Relaxed surfaces of V3Ge7O20 (Cmmm)

Miller indices refer to the conventional cell with roughly a = 6.2 Å, b = 6.2 Å, c = 14.6 Å. A slab's termination, or an adsorbate's site, needn't be the most stable one. Unless it was free, the lattice is the bulk crystal's, which may come from another functional.

A (001) slab (28 Ge, 80 O and 12 V atoms), relaxed in r2SCAN+U with the first 36 atoms held:
120
Lattice="-4.3999 4.4192 0 -4.4385 -4.4192 0 0 0 42.1658" pbc="T T F"
O -3.169 -3.154 5.967
O -5.688 -1.264 5.967
O -3.151 1.266 5.967
O -5.667 3.154 5.967
V -4.419 0.001 6.129
V -4.399 4.419 6.129
Ge -2.219 -2.209 7.306
Ge -2.199 2.21 7.306
O -7.961 -0.877 7.473
O -3.543 -0.877 7.472
O -5.295 0.878 7.473
O -0.876 0.878 7.472
O -3.084 -3.069 8.847
O -5.774 -1.351 8.847
O -3.064 1.35 8.847
O -5.755 3.069 8.847
Ge -4.419 0 8.901
Ge 0 0.001 8.901
Ge -2.219 -2.21 10.299
O -3.556 -0.867 10.287
O -5.282 0.867 10.287
O -0.863 0.867 10.287
Ge -2.2 2.21 10.299
O -3.537 3.553 10.287
O -3.076 -3.063 11.762
O -5.781 -1.356 11.762
O -1.362 -1.356 11.762
V -4.419 0 11.762
V 0 0 11.762
O -3.057 1.356 11.762
Ge -2.219 -2.21 13.225
O -3.556 -0.867 13.236
O -5.282 0.867 13.236
O -0.863 0.867 13.236
Ge -2.2 2.21 13.225
O -3.537 3.553 13.236
O -3.085 -3.072 14.664
O -5.773 -1.348 14.664
O -1.354 -1.348 14.664
Ge -4.419 0 14.665
Ge 0 0 14.665
O -3.066 1.348 14.664
Ge -2.219 -2.21 16.101
O -3.556 -0.867 16.092
O -5.283 0.867 16.092
O -0.863 0.867 16.092
Ge -2.2 2.21 16.101
O -3.536 3.552 16.092
O -3.081 -3.068 17.566
O -5.777 -1.351 17.566
O -1.357 -1.351 17.566
V -4.419 0 17.571
V 0 0 17.571
O -3.062 1.351 17.566
Ge -2.219 -2.21 19.031
O -3.534 -0.889 19.033
O -5.304 0.889 19.033
O -0.885 0.889 19.033
Ge -2.2 2.21 19.031
O -3.515 3.53 19.033
O -3.081 -3.068 20.498
O -5.777 -1.351 20.498
O -1.357 -1.351 20.498
V -4.419 0 20.496
V 0 0 20.496
O -3.062 1.351 20.498
Ge -2.219 -2.21 21.96
O -3.556 -0.867 21.975
O -5.282 0.867 21.975
O -0.863 0.867 21.975
Ge -2.2 2.21 21.96
O -3.537 3.552 21.975
O -3.085 -3.072 23.399
O -5.773 -1.347 23.399
O -1.353 -1.347 23.399
Ge -4.419 0 23.406
Ge 0 0 23.406
O -3.066 1.347 23.399
Ge -2.219 -2.21 24.83
O -3.556 -0.867 24.832
O -5.282 0.867 24.832
O -0.863 0.867 24.832
Ge -2.2 2.209 24.83
O -3.537 3.552 24.832
O -3.076 -3.062 26.298
O -5.782 -1.357 26.298
O -1.363 -1.357 26.298
V -4.419 0 26.322
V 0 0 26.322
O -3.057 1.357 26.298
Ge -2.219 -2.21 27.743
Ge -2.2 2.21 27.743
O -3.559 -0.864 27.798
O -5.28 0.864 27.798
O -0.861 0.864 27.798
O -3.539 3.555 27.798
O -3.088 -3.074 29.184
O -5.77 -1.345 29.184
O -1.351 -1.345 29.184
O -3.069 1.345 29.184
Ge -4.419 0 29.26
Ge 0 0 29.26
Ge -2.219 -2.21 30.567
Ge -2.2 2.21 30.567
O -3.552 -0.871 30.68
O -5.287 0.871 30.68
O -0.868 0.871 30.68
O -3.533 3.548 30.68
O -3.115 -3.101 32.03
O -5.743 -1.319 32.03
O -1.324 -1.319 32.03
O -3.095 1.318 32.03
V -4.419 0 32.274
V 0 0 32.274
Ge -2.219 -2.21 33.334
Ge -2.2 2.209 33.334
O -3.427 -0.996 33.713
O -5.412 0.996 33.713
O -0.992 0.996 33.713
O -3.408 3.423 33.713

A (001) slab with OH added as an adsorbate (28 Ge, 1 H, 81 O and 12 V atoms, net moment 1 μB), relaxed in r2SCAN+U with the first 36 atoms held:
122
Lattice="-4.3999 4.4192 0 -4.4385 -4.4192 0 0 0 42.1658" pbc="T T F"
O -7.846 -0.995 5.975
O -3.427 -0.995 5.973
O -5.411 0.994 5.969
O -0.991 0.993 5.967
Ge -6.618 2.208 6.333
Ge -2.197 2.207 6.333
V -4.416 -0.002 7.43
V -4.394 4.414 7.43
O -3.113 -3.098 7.646
O -5.742 -1.324 7.646
O -3.093 1.32 7.645
O -5.724 3.096 7.646
O -7.973 -0.868 9.014
O -3.555 -0.867 9.015
O -5.282 0.865 9.016
O -0.863 0.864 9.017
Ge -6.618 2.209 9.087
Ge -2.198 2.208 9.087
O -3.085 -3.071 10.471
O -5.773 -1.348 10.471
O -1.354 -1.348 10.471
Ge -4.419 0 10.469
Ge 0 0 10.469
O -3.066 1.348 10.471
Ge -2.219 -2.21 11.91
O -3.556 -0.867 11.898
O -5.282 0.867 11.898
O -0.863 0.867 11.898
Ge -2.2 2.21 11.91
O -3.537 3.553 11.898
O -3.076 -3.063 13.373
O -5.781 -1.356 13.373
O -1.362 -1.356 13.373
V -4.419 0 13.373
V 0 0 13.373
O -3.057 1.356 13.373
Ge -2.219 -2.21 14.84
Ge -2.2 2.21 14.839
O -7.974 -0.867 14.851
O -3.555 -0.867 14.851
O -5.283 0.866 14.851
O -0.864 0.866 14.851
O -3.086 -3.07 16.278
O -5.771 -1.349 16.278
Ge -4.419 0 16.279
Ge 0 0 16.278
O -3.067 1.349 16.278
O -5.752 3.07 16.278
Ge -2.219 -2.21 17.717
O -7.973 -0.866 17.705
O -3.554 -0.866 17.705
O -5.284 0.865 17.705
O -0.865 0.865 17.705
Ge -2.2 2.21 17.716
O -3.083 -3.066 19.181
O -5.774 -1.353 19.18
V -4.419 0 19.185
V 0 0 19.184
O -3.064 1.353 19.18
O -5.755 3.066 19.181
Ge -2.219 -2.21 20.649
O -7.95 -0.886 20.645
O -3.531 -0.886 20.647
O -5.307 0.886 20.647
O -0.888 0.886 20.645
Ge -2.2 2.21 20.646
O -3.083 -3.066 22.114
O -5.774 -1.354 22.112
V -4.419 0 22.108
V 0 0 22.105
O -3.064 1.353 22.112
O -5.755 3.065 22.114
Ge -2.219 -2.21 23.583
O -7.972 -0.865 23.584
O -3.553 -0.865 23.588
O -5.285 0.865 23.588
O -0.866 0.865 23.584
Ge -2.2 2.21 23.577
O -3.087 -3.069 25.02
O -5.77 -1.35 25.014
Ge -4.419 0 25.013
Ge 0 0 25.006
O -3.068 1.35 25.014
O -5.751 3.068 25.02
O -7.972 -0.865 26.434
O -3.554 -0.863 26.442
O -5.284 0.863 26.442
O -0.866 0.864 26.433
Ge -2.219 -2.21 26.47
Ge -2.2 2.21 26.454
O -3.077 -3.059 27.931
O -5.778 -1.359 27.917
V -4.419 0 27.914
V 0.001 0 27.897
O -3.06 1.358 27.917
O -5.76 3.059 27.932
Ge -2.219 -2.209 29.435
O -7.966 -0.868 29.374
O -3.553 -0.866 29.401
O -5.287 0.864 29.4
O -0.87 0.87 29.374
Ge -2.2 2.21 29.392
Ge -4.436 -4.417 30.763
O -5.767 -1.347 30.827
Ge -4.423 -0.002 30.799
O -3.075 1.342 30.821
O -3.082 -3.064 30.854
O -5.752 3.067 30.854
O -7.962 -0.871 32.182
O -0.873 0.875 32.182
O -3.528 -0.881 32.279
O -5.301 0.886 32.277
Ge -2.212 2.198 32.318
Ge -6.612 2.214 32.42
V -4.433 -4.415 33.532
O -5.687 -1.267 33.592
V -4.43 -0.016 33.639
O -3.147 1.273 33.607
O -3.173 -3.158 33.726
O -5.656 3.166 33.734
O -4.406 -0.006 35.416
H -3.758 0.634 35.734

A (001) slab with O added as an adsorbate (28 Ge, 81 O and 12 V atoms), relaxed in r2SCAN+U with the first 36 atoms held:
121
Lattice="-4.3999 4.4192 0 -4.4385 -4.4192 0 0 0 42.1658" pbc="T T F"
O -7.846 -0.995 5.975
O -3.427 -0.995 5.973
O -5.411 0.994 5.969
O -0.991 0.993 5.967
Ge -6.618 2.208 6.333
Ge -2.197 2.207 6.333
V -4.416 -0.002 7.43
V -4.394 4.414 7.43
O -3.113 -3.098 7.646
O -5.742 -1.324 7.646
O -3.093 1.32 7.645
O -5.724 3.096 7.646
O -7.973 -0.868 9.014
O -3.555 -0.867 9.015
O -5.282 0.865 9.016
O -0.863 0.864 9.017
Ge -6.618 2.209 9.087
Ge -2.198 2.208 9.087
O -3.085 -3.071 10.471
O -5.773 -1.348 10.471
O -1.354 -1.348 10.471
Ge -4.419 0 10.469
Ge 0 0 10.469
O -3.066 1.348 10.471
Ge -2.219 -2.21 11.91
O -3.556 -0.867 11.898
O -5.282 0.867 11.898
O -0.863 0.867 11.898
Ge -2.2 2.21 11.91
O -3.537 3.553 11.898
O -3.076 -3.063 13.373
O -5.781 -1.356 13.373
O -1.362 -1.356 13.373
V -4.419 0 13.373
V 0 0 13.373
O -3.057 1.356 13.373
Ge -6.637 -2.208 14.84
Ge -2.218 -2.208 14.839
O -5.301 -3.551 14.851
O -7.971 -0.863 14.851
O -3.552 -0.863 14.851
O -5.282 0.868 14.851
Ge -4.434 -4.415 16.279
O -3.083 -3.065 16.279
O -5.766 -1.346 16.277
Ge -4.415 0.004 16.279
O -3.064 1.354 16.279
O -5.747 3.073 16.277
O -5.299 -3.549 17.706
Ge -6.632 -2.203 17.717
Ge -2.213 -2.203 17.716
O -7.965 -0.857 17.706
O -3.546 -0.857 17.706
O -5.279 0.87 17.706
V -4.429 -4.41 19.186
O -3.077 -3.054 19.181
O -5.763 -1.348 19.18
V -4.41 0.009 19.184
O -3.057 1.365 19.182
O -5.744 3.072 19.18
O -5.316 -3.523 20.648
Ge -6.627 -2.199 20.649
Ge -2.208 -2.199 20.647
O -7.938 -0.874 20.648
O -3.519 -0.874 20.646
O -5.297 0.896 20.646
V -4.424 -4.406 22.109
O -3.072 -3.049 22.114
O -5.757 -1.344 22.115
V -4.405 0.013 22.106
O -3.053 1.37 22.116
O -5.738 3.076 22.112
O -5.29 -3.541 23.589
Ge -6.622 -2.194 23.584
O -7.954 -0.847 23.589
O -3.534 -0.847 23.585
O -5.271 0.878 23.586
Ge -6.602 2.225 23.578
O -3.071 -3.049 25.017
O -5.749 -1.335 25.02
Ge -8.819 0.018 25.015
Ge -4.4 0.018 25.008
O -3.051 1.371 25.021
O -5.73 3.084 25.015
O -5.286 -3.54 26.444
O -7.946 -0.84 26.444
O -3.529 -0.84 26.437
O -5.268 0.881 26.436
Ge -6.616 -2.189 26.47
Ge -2.199 -2.189 26.456
O -3.063 -3.029 27.922
O -5.745 -1.346 27.933
V -8.813 0.021 27.917
V -4.394 0.028 27.901
O -3.04 1.39 27.931
O -5.73 3.074 27.918
O -5.288 -3.548 29.4
Ge -6.603 -2.185 29.43
Ge -2.195 -2.183 29.391
O -7.936 -0.836 29.397
O -3.509 -0.828 29.38
O -5.273 0.888 29.382
O -3.096 -3.022 30.821
Ge -8.818 0.003 30.808
Ge -4.378 0.038 30.772
O -5.727 3.08 30.84
O -5.709 -1.336 30.851
O -3.043 1.398 30.852
O -7.892 -0.782 32.235
O -3.48 -0.809 32.232
O -5.29 0.903 32.185
Ge -2.247 -2.207 32.296
O -0.882 0.871 32.26
Ge -6.608 -2.132 32.401
V -4.366 -4.264 33.647
V -4.395 0.092 33.564
O -3.124 -3.029 33.723
O -5.637 -1.208 33.728
O -3.145 1.347 33.695
O -5.427 2.868 33.738
O -1.268 -0.52 34.715

A (001) slab with O added as an adsorbate (28 Ge, 81 O and 12 V atoms, net moment 2 μB), relaxed in r2SCAN+U with the first 36 atoms held:
121
Lattice="-4.3999 4.4192 0 -4.4385 -4.4192 0 0 0 42.1658" pbc="T T F"
O -7.846 -0.995 5.975
O -3.427 -0.995 5.973
O -5.411 0.994 5.969
O -0.991 0.993 5.967
Ge -6.618 2.208 6.333
Ge -2.197 2.207 6.333
V -4.416 -0.002 7.43
V -4.394 4.414 7.43
O -3.113 -3.098 7.646
O -5.742 -1.324 7.646
O -3.093 1.32 7.645
O -5.724 3.096 7.646
O -7.973 -0.868 9.014
O -3.555 -0.867 9.015
O -5.282 0.865 9.016
O -0.863 0.864 9.017
Ge -6.618 2.209 9.087
Ge -2.198 2.208 9.087
O -3.085 -3.071 10.471
O -5.773 -1.348 10.471
O -1.354 -1.348 10.471
Ge -4.419 0 10.469
Ge 0 0 10.469
O -3.066 1.348 10.471
Ge -2.219 -2.21 11.91
O -3.556 -0.867 11.898
O -5.282 0.867 11.898
O -0.863 0.867 11.898
Ge -2.2 2.21 11.91
O -3.537 3.553 11.898
O -3.076 -3.063 13.373
O -5.781 -1.356 13.373
O -1.362 -1.356 13.373
V -4.419 0 13.373
V 0 0 13.373
O -3.057 1.356 13.373
Ge -2.219 -2.21 14.84
Ge -2.2 2.21 14.84
O -7.973 -0.866 14.851
O -3.554 -0.865 14.851
O -5.284 0.865 14.851
O -0.865 0.865 14.851
O -3.087 -3.07 16.278
O -5.771 -1.35 16.278
Ge -4.419 0 16.28
Ge 0 0 16.277
O -3.067 1.35 16.278
O -5.752 3.07 16.278
Ge -2.219 -2.21 17.716
O -7.972 -0.864 17.704
O -3.552 -0.864 17.707
O -5.286 0.864 17.707
O -0.867 0.864 17.704
Ge -2.2 2.21 17.716
O -3.086 -3.063 19.18
O -5.772 -1.356 19.18
V -4.419 0 19.188
V 0 0 19.181
O -3.066 1.356 19.18
O -5.753 3.063 19.18
Ge -2.219 -2.21 20.648
O -7.949 -0.885 20.643
O -3.53 -0.885 20.649
O -5.308 0.885 20.649
O -0.889 0.885 20.643
Ge -2.2 2.21 20.647
O -3.086 -3.063 22.114
O -5.772 -1.357 22.114
V -4.419 0 22.115
V 0 0 22.097
O -3.066 1.357 22.114
O -5.752 3.063 22.114
Ge -2.219 -2.21 23.581
O -7.969 -0.864 23.578
O -3.552 -0.862 23.593
O -5.286 0.862 23.593
O -0.869 0.864 23.579
Ge -2.2 2.21 23.58
O -3.089 -3.068 25.016
O -5.77 -1.352 25.02
Ge -4.419 0 25.028
Ge 0 0 24.99
O -3.068 1.352 25.02
O -5.749 3.068 25.016
O -7.972 -0.861 26.422
O -0.868 0.862 26.423
O -3.549 -0.863 26.455
O -5.288 0.861 26.453
Ge -6.618 2.209 26.464
Ge -2.201 2.211 26.462
V -4.439 -4.417 27.862
O -3.08 -3.06 27.928
O -5.777 -1.363 27.924
V -4.418 -0.002 27.948
O -3.065 1.366 27.924
O -5.751 3.053 27.928
O -7.96 -0.87 29.348
O -0.882 0.875 29.345
O -3.55 -0.865 29.42
O -5.279 0.855 29.435
Ge -6.613 2.205 29.423
Ge -2.203 2.212 29.412
Ge -4.441 -4.415 30.677
O -3.107 -3.073 30.833
O -5.774 -1.352 30.849
O -3.063 1.353 30.847
O -5.738 3.083 30.833
Ge -4.402 -0.014 30.881
O -5.281 -3.568 32.165
O -3.537 3.552 32.165
O -3.517 -0.883 32.305
O -5.379 0.939 32.323
Ge -6.619 -2.226 32.384
Ge -2.257 -2.168 32.393
V -4.381 4.4 33.412
O -5.706 -1.292 33.612
O -3.143 1.306 33.612
O -3.264 -3.197 33.813
O -1.241 -1.162 33.806
V -4.535 0.113 33.818
O -4.86 0.441 35.316

A (001) slab with O added as an adsorbate (28 Ge, 81 O and 12 V atoms), relaxed in r2SCAN+U with the first 36 atoms held:
121
Lattice="-4.3999 4.4192 0 -4.4385 -4.4192 0 0 0 42.1658" pbc="T T F"
O -7.846 -0.995 5.975
O -3.427 -0.995 5.973
O -5.411 0.994 5.969
O -0.991 0.993 5.967
Ge -6.618 2.208 6.333
Ge -2.197 2.207 6.333
V -4.416 -0.002 7.43
V -4.394 4.414 7.43
O -3.113 -3.098 7.646
O -5.742 -1.324 7.646
O -3.093 1.32 7.645
O -5.724 3.096 7.646
O -7.973 -0.868 9.014
O -3.555 -0.867 9.015
O -5.282 0.865 9.016
O -0.863 0.864 9.017
Ge -6.618 2.209 9.087
Ge -2.198 2.208 9.087
O -3.085 -3.071 10.471
O -5.773 -1.348 10.471
O -1.354 -1.348 10.471
Ge -4.419 0 10.469
Ge 0 0 10.469
O -3.066 1.348 10.471
Ge -2.219 -2.21 11.91
O -3.556 -0.867 11.898
O -5.282 0.867 11.898
O -0.863 0.867 11.898
Ge -2.2 2.21 11.91
O -3.537 3.553 11.898
O -3.076 -3.063 13.373
O -5.781 -1.356 13.373
O -1.362 -1.356 13.373
V -4.419 0 13.373
V 0 0 13.373
O -3.057 1.356 13.373
Ge -2.219 -2.209 14.839
Ge -2.2 2.21 14.839
O -7.973 -0.865 14.851
O -3.554 -0.865 14.851
O -5.284 0.866 14.851
O -0.865 0.866 14.851
O -3.086 -3.069 16.278
O -5.77 -1.349 16.277
Ge -4.419 0 16.278
Ge 0 0 16.278
O -3.067 1.35 16.277
O -5.751 3.07 16.277
Ge -6.638 -2.209 17.714
Ge -2.219 -2.209 17.716
O -7.971 -0.863 17.704
O -3.552 -0.863 17.705
O -5.285 0.865 17.705
O -0.866 0.865 17.704
V -4.438 -4.418 19.183
O -3.084 -3.062 19.18
O -5.771 -1.355 19.178
V -4.418 0.001 19.184
O -3.065 1.357 19.178
O -5.752 3.064 19.18
Ge -6.637 -2.208 20.643
Ge -2.218 -2.208 20.647
O -7.948 -0.884 20.643
O -3.53 -0.884 20.646
O -5.307 0.886 20.646
O -0.888 0.887 20.644
V -4.437 -4.418 22.104
O -3.084 -3.06 22.113
O -5.77 -1.354 22.109
V -4.418 0.002 22.109
O -3.065 1.358 22.109
O -5.752 3.065 22.113
Ge -6.636 -2.208 23.571
Ge -2.218 -2.207 23.579
O -7.969 -0.862 23.581
O -3.551 -0.861 23.591
O -5.286 0.866 23.59
O -0.865 0.865 23.581
Ge -4.436 -4.417 25.008
O -3.082 -3.061 25.018
O -5.763 -1.347 25.006
Ge -4.419 0.003 25.016
O -3.07 1.348 25.005
O -5.753 3.066 25.018
Ge -6.638 -2.207 26.444
O -7.964 -0.865 26.414
O -0.87 0.87 26.416
O -3.558 -0.851 26.471
O -5.269 0.848 26.465
Ge -6.607 2.202 26.464
V -4.436 -4.416 27.89
O -3.07 -3.057 27.898
O -5.768 -1.358 27.891
O -3.067 1.364 27.891
O -5.745 3.045 27.897
V -4.402 -0.017 27.966
O -7.959 -0.864 29.326
O -3.558 -0.853 29.278
O -5.262 0.837 29.323
O -0.872 0.871 29.325
Ge -6.638 -2.208 29.4
Ge -6.6 2.197 29.399
Ge -8.833 -0.003 30.744
O -3.09 -3.062 30.755
O -5.751 -1.327 30.769
O -3.09 1.337 30.766
O -5.748 3.073 30.753
Ge -4.432 0.016 30.93
O -5.301 -3.548 32.123
O -7.958 -0.879 32.135
O -3.529 -0.867 32.219
O -5.36 0.933 32.251
Ge -6.618 -2.216 32.379
Ge -2.267 -2.161 32.4
V -8.833 -0.003 33.514
O -5.688 -1.282 33.596
O -3.143 1.29 33.59
O -3.208 -3.141 33.672
O -1.279 -1.225 33.67
V -4.537 0.126 33.805
O -4.876 0.465 35.298

A (001) slab with O added as an adsorbate (28 Ge, 81 O and 12 V atoms), relaxed in r2SCAN+U with the first 36 atoms held:
121
Lattice="-4.3999 4.4192 0 -4.4385 -4.4192 0 0 0 42.1658" pbc="T T F"
O -7.846 -0.995 5.975
O -3.427 -0.995 5.973
O -5.411 0.994 5.969
O -0.991 0.993 5.967
Ge -6.618 2.208 6.333
Ge -2.197 2.207 6.333
V -4.416 -0.002 7.43
V -4.394 4.414 7.43
O -3.113 -3.098 7.646
O -5.742 -1.324 7.646
O -3.093 1.32 7.645
O -5.724 3.096 7.646
O -7.973 -0.868 9.014
O -3.555 -0.867 9.015
O -5.282 0.865 9.016
O -0.863 0.864 9.017
Ge -6.618 2.209 9.087
Ge -2.198 2.208 9.087
O -3.085 -3.071 10.471
O -5.773 -1.348 10.471
O -1.354 -1.348 10.471
Ge -4.419 0 10.469
Ge 0 0 10.469
O -3.066 1.348 10.471
Ge -2.219 -2.21 11.91
O -3.556 -0.867 11.898
O -5.282 0.867 11.898
O -0.863 0.867 11.898
Ge -2.2 2.21 11.91
O -3.537 3.553 11.898
O -3.076 -3.063 13.373
O -5.781 -1.356 13.373
O -1.362 -1.356 13.373
V -4.419 0 13.373
V 0 0 13.373
O -3.057 1.356 13.373
Ge -2.219 -2.209 14.84
Ge -2.2 2.21 14.84
O -3.556 -0.867 14.851
O -5.283 0.867 14.852
O -0.864 0.867 14.851
O -3.536 3.553 14.851
O -3.087 -3.07 16.278
O -5.771 -1.348 16.278
Ge -4.42 0.001 16.279
Ge 0 0.001 16.278
O -3.068 1.35 16.278
O -5.752 3.071 16.278
Ge -2.22 -2.208 17.717
O -7.974 -0.865 17.705
O -3.555 -0.865 17.706
O -5.285 0.867 17.706
O -0.865 0.867 17.705
Ge -2.201 2.211 17.716
O -3.083 -3.065 19.181
O -5.776 -1.351 19.18
O -1.357 -1.351 19.181
V -4.42 0.002 19.186
V -0.001 0.002 19.184
O -3.064 1.354 19.18
Ge -6.639 -2.208 20.646
Ge -2.22 -2.208 20.649
O -7.951 -0.885 20.646
O -3.532 -0.885 20.648
O -5.308 0.888 20.647
O -0.889 0.888 20.645
V -4.439 -4.417 22.104
O -3.083 -3.064 22.115
O -5.776 -1.351 22.112
O -1.357 -1.351 22.115
V -4.42 0.002 22.11
O -3.064 1.355 22.112
Ge -6.639 -2.208 23.575
Ge -2.22 -2.207 23.584
O -7.973 -0.864 23.584
O -3.555 -0.863 23.589
O -5.285 0.868 23.59
O -0.867 0.868 23.584
Ge -4.439 -4.417 25.005
O -3.088 -3.066 25.02
O -5.771 -1.347 25.013
O -1.353 -1.347 25.021
Ge -4.42 0.003 25.017
O -3.069 1.352 25.013
Ge -6.64 -2.206 26.448
O -7.974 -0.863 26.432
O -3.557 -0.862 26.447
O -5.285 0.867 26.446
O -0.867 0.869 26.433
Ge -2.22 -2.208 26.471
V -4.441 -4.415 27.896
O -3.075 -3.061 27.934
O -5.783 -1.353 27.913
O -1.363 -1.356 27.933
V -4.421 0.003 27.925
O -3.059 1.358 27.912
O -5.304 -3.544 29.371
Ge -2.221 -2.205 29.437
O -3.56 -0.863 29.406
O -5.28 0.872 29.415
Ge -2.199 2.207 29.374
O -3.532 3.544 29.372
O -5.772 -1.332 30.81
Ge -8.828 -0.009 30.762
Ge -4.417 0.003 30.827
O -3.065 1.345 30.819
O -3.087 -3.064 30.852
O -1.373 -1.332 30.852
O -7.944 -0.882 32.199
O -0.863 0.86 32.155
Ge -6.607 -2.214 32.264
O -3.592 -0.859 32.307
O -5.309 0.954 32.303
Ge -2.273 -2.171 32.422
O -5.468 -1.373 33.533
V -0.009 0.006 33.542
O -3.195 -3.164 33.715
O -1.302 -1.218 33.716
V -4.405 0.303 33.749
O -3.02 1.397 33.671
O -4.945 0.488 35.216

A (001) slab with O2H added as an adsorbate (28 Ge, 1 H, 82 O and 12 V atoms, net moment 1 μB), relaxed in r2SCAN+U with the first 36 atoms held:
123
Lattice="-4.3999 4.4192 0 -4.4385 -4.4192 0 0 0 42.1658" pbc="T T F"
O -7.846 -0.995 5.975
O -3.427 -0.995 5.973
O -5.411 0.994 5.969
O -0.991 0.993 5.967
Ge -6.618 2.208 6.333
Ge -2.197 2.207 6.333
V -4.416 -0.002 7.43
V -4.394 4.414 7.43
O -3.113 -3.098 7.646
O -5.742 -1.324 7.646
O -3.093 1.32 7.645
O -5.724 3.096 7.646
O -7.973 -0.868 9.014
O -3.555 -0.867 9.015
O -5.282 0.865 9.016
O -0.863 0.864 9.017
Ge -6.618 2.209 9.087
Ge -2.198 2.208 9.087
O -3.085 -3.071 10.471
O -5.773 -1.348 10.471
O -1.354 -1.348 10.471
Ge -4.419 0 10.469
Ge 0 0 10.469
O -3.066 1.348 10.471
Ge -2.219 -2.21 11.91
O -3.556 -0.867 11.898
O -5.282 0.867 11.898
O -0.863 0.867 11.898
Ge -2.2 2.21 11.91
O -3.537 3.553 11.898
O -3.076 -3.063 13.373
O -5.781 -1.356 13.373
O -1.362 -1.356 13.373
V -4.419 0 13.373
V 0 0 13.373
O -3.057 1.356 13.373
Ge -2.22 -2.209 14.839
Ge -2.2 2.21 14.84
O -7.974 -0.865 14.851
O -3.554 -0.865 14.851
O -5.285 0.865 14.851
O -0.865 0.865 14.851
O -3.087 -3.069 16.278
O -5.771 -1.349 16.278
Ge -4.42 0 16.278
Ge 0 0 16.279
O -3.068 1.35 16.278
O -5.752 3.07 16.278
Ge -2.22 -2.209 17.716
O -7.972 -0.863 17.706
O -3.553 -0.863 17.705
O -5.287 0.864 17.704
O -0.868 0.864 17.705
Ge -2.201 2.21 17.716
O -3.087 -3.062 19.18
O -5.773 -1.355 19.18
V -4.42 0.001 19.183
V -0.001 0.001 19.185
O -3.067 1.357 19.18
O -5.754 3.064 19.18
Ge -2.221 -2.209 20.646
O -7.951 -0.884 20.647
O -3.532 -0.884 20.645
O -5.309 0.886 20.644
O -0.89 0.886 20.646
Ge -2.201 2.211 20.648
O -3.087 -3.062 22.112
O -5.773 -1.355 22.114
V -4.421 0.001 22.103
V -0.001 0.001 22.109
O -3.068 1.358 22.114
O -5.754 3.064 22.112
Ge -2.221 -2.208 23.577
O -7.973 -0.862 23.588
O -3.553 -0.862 23.583
O -5.289 0.865 23.582
O -0.869 0.864 23.588
Ge -2.202 2.211 23.581
O -3.09 -3.066 25.015
O -5.772 -1.35 25.018
Ge -4.421 0.002 25.003
Ge -0.002 0.002 25.016
O -3.071 1.353 25.018
O -5.752 3.07 25.015
O -7.974 -0.86 26.444
O -3.554 -0.862 26.431
O -5.288 0.864 26.431
O -0.869 0.865 26.444
Ge -2.221 -2.208 26.455
Ge -2.203 2.212 26.466
V -4.441 -4.415 27.921
O -3.083 -3.055 27.917
O -5.781 -1.36 27.93
V -4.421 0 27.891
O -3.063 1.364 27.929
O -5.761 3.061 27.918
O -5.303 -3.549 29.404
Ge -2.221 -2.206 29.394
O -3.554 -0.869 29.371
O -5.29 0.875 29.368
Ge -2.204 2.21 29.426
O -3.54 3.553 29.405
Ge -4.424 0.012 30.749
Ge -4.438 -4.417 30.819
O -1.356 -1.342 30.83
O -7.474 1.334 30.822
O -3.062 1.35 30.848
O -5.788 -1.335 30.851
O -3.589 -0.901 32.161
O -5.271 0.891 32.199
O -5.296 -3.528 32.256
Ge -2.229 -2.209 32.321
O -3.525 3.52 32.301
Ge -6.614 -2.208 32.392
V -4.379 0.005 33.515
O -3.181 -3.135 33.597
O -1.33 -1.217 33.606
V -0.015 -0.007 33.693
O -3.08 1.187 33.712
O -5.697 -1.247 33.799
H -6.969 -0.934 34.945
O -3.497 3.253 35.121
O -8.652 -0.011 35.511
